Relaxed structures: In0.25Ga0.75As0.1875Sb0.8125/In0.25Al0.75As0.1875Sb0.8125 on GaSb(001)

Each layer is strained to the substrate's lattice, and an alloy is one quasirandom cell.

A superlattice of the two layers (Al17As8Ga17In14Sb40), relaxed in r2SCAN:
96
Lattice="8.6394 0 0 0 8.6394 0 0 0 37.0547" pbc="T T T"
Ga 0.033 4.39 0.692
Ga 4.293 4.386 0.793
In 0.103 8.587 0.799
Ga 4.221 8.561 0.857
Sb 6.51 4.419 2.245
Sb 2.134 4.426 2.278
As 2.241 8.527 2.337
Sb 6.409 8.555 2.315
In 2.161 2.081 3.804
Ga 2.178 6.56 3.826
In 6.498 2.17 3.913
Ga 6.489 6.486 3.88
Sb 0.02 6.515 5.377
Sb 4.323 6.495 5.375
Sb 0.047 2.127 5.613
Sb 4.289 2.137 5.565
Ga 4.323 4.37 6.919
Ga -0.001 4.397 6.963
Ga 4.251 8.58 7.014
Ga 0.083 8.556 7.064
Sb 2.191 4.44 8.411
As 2.188 8.503 8.416
Sb 6.445 4.359 8.488
Sb 6.463 8.61 8.5
In 2.174 2.067 9.866
Ga 6.452 2.155 9.977
Ga 2.258 6.561 9.954
Ga 6.355 6.498 10.057
Sb 0.016 6.448 11.384
As 4.279 6.53 11.443
Sb 8.578 2.213 11.507
Sb 4.366 2.128 11.567
Ga 4.315 4.471 12.849
Ga 8.635 4.379 12.976
Ga 4.258 8.501 12.996
In 0.081 8.597 13.121
Sb 2.202 4.411 14.406
Sb 6.43 4.44 14.449
As 2.301 8.523 14.529
Sb 6.36 8.527 14.58
In 2.255 2.094 15.98
Ga 2.215 6.524 15.979
In 6.396 2.188 16.115
Ga 6.434 6.456 16.138
Sb 0.048 6.426 17.494
Sb 0.049 2.21 17.669
Sb 4.273 6.475 17.653
Sb 4.27 2.131 17.888
Al 0.028 4.373 19.161
Al 4.295 4.371 19.261
In 0.098 8.576 19.257
Al 4.2 8.554 19.327
Sb 6.511 4.413 20.735
Sb 2.131 4.424 20.761
As 2.232 8.526 20.814
Sb 6.409 8.546 20.782
In 2.157 2.08 22.292
Al 2.168 6.571 22.31
In 6.501 2.155 22.397
Al 6.49 6.487 22.385
Sb 0.027 6.519 23.894
Sb 4.31 6.502 23.882
Sb 0.047 2.121 24.112
Sb 4.289 2.125 24.058
Al 4.323 4.36 25.431
Al 8.638 4.388 25.483
Al 4.233 8.581 25.544
Al 0.099 8.561 25.595
Sb 2.191 4.442 26.95
Sb 6.446 4.357 27.026
As 2.188 8.504 26.956
Sb 6.463 8.605 27.021
In 2.179 2.073 28.416
Al 6.452 2.146 28.522
Al 2.271 6.575 28.508
Al 6.349 6.501 28.614
Sb 0.023 6.442 29.94
As 4.276 6.537 30.008
Sb 4.365 2.12 30.132
Sb 8.585 2.203 30.064
Al 4.308 4.471 31.408
Al -0.001 4.368 31.556
Al 4.235 8.499 31.57
In 0.076 8.593 31.688
Sb 2.208 4.417 32.999
Sb 6.423 4.438 33.025
As 2.296 8.536 33.111
Sb 6.355 8.538 33.156
In 2.251 2.105 34.58
Al 2.215 6.55 34.569
In 6.401 2.196 34.705
Al 6.439 6.459 34.731
Sb 0.053 6.436 36.097
Sb 0.046 2.226 36.27
Sb 4.274 6.487 36.257
Sb 4.275 2.142 36.482
